Relaxed point defects in Sc2AlFe3 (R-3m)

Each is one defect in a periodic cell, named by the atoms that it adds and removes. Nearby atoms may have rearranged, and its site needn't be the most stable one. Unless it was free, the lattice is the bulk crystal's, which may come from another functional.

One Sc vacancy (Al8Fe24Sc15, net moment 0.6 μB), relaxed in r2SCAN:
47
Lattice="5.0636 -8.7705 0 -10.1273 0 0 5.0636 -2.9235 -8.2819" pbc="T T T"
Al -2.525 -7.305 -8.278
Al 2.525 -7.305 -8.278
Al 0 -2.932 -8.278
Sc 0 -8.753 -7.725
Sc 5.064 -8.77 -7.706
Sc -2.517 -4.394 -7.725
Sc 2.517 -4.394 -7.725
Fe 1.303 -10.942 -6.287
Fe 8.825 -10.942 -6.287
Fe 5.064 -4.428 -6.287
Fe -2.528 -8.77 -6.197
Fe 2.528 -8.77 -6.197
Fe -3.796 -6.575 -6.197
Fe -1.26 -6.574 -6.223
Fe 1.26 -6.574 -6.223
Fe 3.796 -6.575 -6.197
Fe 0 -4.392 -6.223
Fe -1.268 -2.196 -6.197
Fe 1.268 -2.196 -6.197
Sc 0 -8.867 -4.67
Sc 5.064 -8.77 -4.678
Sc -2.615 -4.337 -4.67
Sc 2.615 -4.337 -4.67
Al 0 -5.847 -4.151
Al -5.064 -5.842 -4.133
Al -7.591 -1.464 -4.133
Al -2.537 -1.464 -4.133
Sc -2.522 -7.303 -3.6
Sc 2.522 -7.303 -3.6
Sc 0 -2.935 -3.6
Fe -5.064 -7.303 -2.065
Fe 0 -7.318 -2.075
Fe -1.274 -5.111 -2.075
Fe 1.274 -5.111 -2.075
Fe -8.857 -0.734 -2.065
Fe -1.271 -0.734 -2.065
Fe -1.308 -9.465 -2.049
Fe 1.308 -9.465 -2.049
Fe -3.787 -5.171 -2.049
Fe 3.787 -5.171 -2.049
Fe -2.479 -2.906 -2.049
Fe 2.479 -2.906 -2.049
Sc -5.064 -2.923 -0.723
Sc -2.529 -7.307 -0.555
Sc 2.529 -7.307 -0.555
Sc 0 -2.927 -0.555
Al 5.064 -8.77 -0.013

One Fe vacancy (Al8Fe23Sc16, net moment 0.1 μB), relaxed in r2SCAN:
47
Lattice="5.0636 -8.7705 0 -10.1273 0 0 5.0636 -2.9235 -8.2819" pbc="T T T"
Al -0.004 -11.689 -8.269
Al 5.067 -11.689 -8.269
Al 2.532 -7.309 -8.28
Sc 0.005 -8.763 -7.714
Sc 5.058 -8.763 -7.714
Sc -2.532 -4.378 -7.748
Sc 2.532 -4.338 -7.643
Fe 2.532 -8.77 -6.211
Fe 7.595 -8.77 -6.211
Fe -1.265 -6.578 -6.225
Fe 1.265 -6.566 -6.233
Fe 3.798 -6.566 -6.233
Fe 6.329 -6.578 -6.225
Fe 0 -4.385 -6.211
Fe 5.064 -4.385 -6.211
Fe -6.329 -2.192 -6.198
Fe -3.798 -2.204 -6.19
Fe -1.265 -2.204 -6.19
Fe 1.265 -2.192 -6.198
Sc -2.532 -4.433 -4.779
Sc 0.005 -8.778 -4.709
Sc 5.058 -8.778 -4.709
Sc 2.532 -4.392 -4.675
Al -0.004 -5.852 -4.154
Al 5.067 -5.852 -4.154
Al -2.532 -10.228 -4.137
Al 2.532 -10.232 -4.143
Sc -2.532 -7.307 -3.59
Sc 2.532 -7.314 -3.59
Sc -5.092 -2.927 -3.624
Sc 0.028 -2.927 -3.624
Fe 1.243 -9.436 -2.102
Fe 3.821 -9.436 -2.102
Fe 0 -7.309 -2.07
Fe 5.064 -7.309 -2.07
Fe -6.316 -5.092 -2.076
Fe 1.253 -5.092 -2.076
Fe 2.532 -2.923 -2.07
Fe -6.316 -0.755 -2.065
Fe 1.253 -0.755 -2.065
Fe -3.821 -5.182 -2.039
Fe -1.243 -5.182 -2.039
Sc -2.532 -7.304 -0.551
Sc 2.532 -7.31 -0.551
Sc -5.092 -2.92 -0.517
Sc 0.028 -2.92 -0.517
Al 2.532 -4.389 -0.004

One Al vacancy (Al7Fe24Sc16), relaxed in r2SCAN:
47
Lattice="5.0636 -8.7705 0 -10.1273 0 0 5.0636 -2.9235 -8.2819" pbc="T T T"
Sc 0 -8.786 -7.722
Sc 5.064 -8.77 -7.732
Sc -2.545 -4.378 -7.722
Sc 2.545 -4.378 -7.722
Fe -2.52 -8.779 -6.221
Fe 2.52 -8.779 -6.221
Fe -3.799 -6.564 -6.221
Fe -1.266 -6.578 -6.212
Fe 1.266 -6.578 -6.212
Fe 3.799 -6.564 -6.221
Fe -5.064 -4.368 -6.19
Fe 0 -4.385 -6.212
Fe -6.314 -2.201 -6.19
Fe -3.813 -2.201 -6.19
Fe -1.279 -2.198 -6.221
Fe 1.279 -2.198 -6.221
Sc 0 -8.776 -4.702
Sc 5.064 -8.77 -4.703
Sc -2.537 -4.382 -4.702
Sc 2.537 -4.382 -4.702
Al 0 -5.847 -4.141
Al 5.064 -5.847 -4.141
Al -2.532 -1.462 -4.141
Al 2.532 -1.462 -4.141
Sc -2.537 -7.312 -3.58
Sc 2.537 -7.312 -3.58
Sc -5.064 -2.923 -3.579
Sc 0 -2.918 -3.58
Fe -1.279 -9.496 -2.061
Fe 1.279 -9.496 -2.061
Fe 3.813 -9.493 -2.092
Fe 6.315 -9.493 -2.092
Fe 0 -7.309 -2.069
Fe 5.064 -7.326 -2.092
Fe -3.799 -5.131 -2.061
Fe -1.266 -5.116 -2.069
Fe 1.266 -5.116 -2.069
Fe 3.799 -5.131 -2.061
Fe -2.52 -2.915 -2.061
Fe 2.52 -2.915 -2.061
Sc -2.545 -7.316 -0.559
Sc 2.545 -7.316 -0.559
Sc 0 -2.908 -0.559
Sc -5.064 -2.923 -0.55
Al -2.532 -4.385 0
Al 2.532 -4.385 0
Al -5.064 0 0
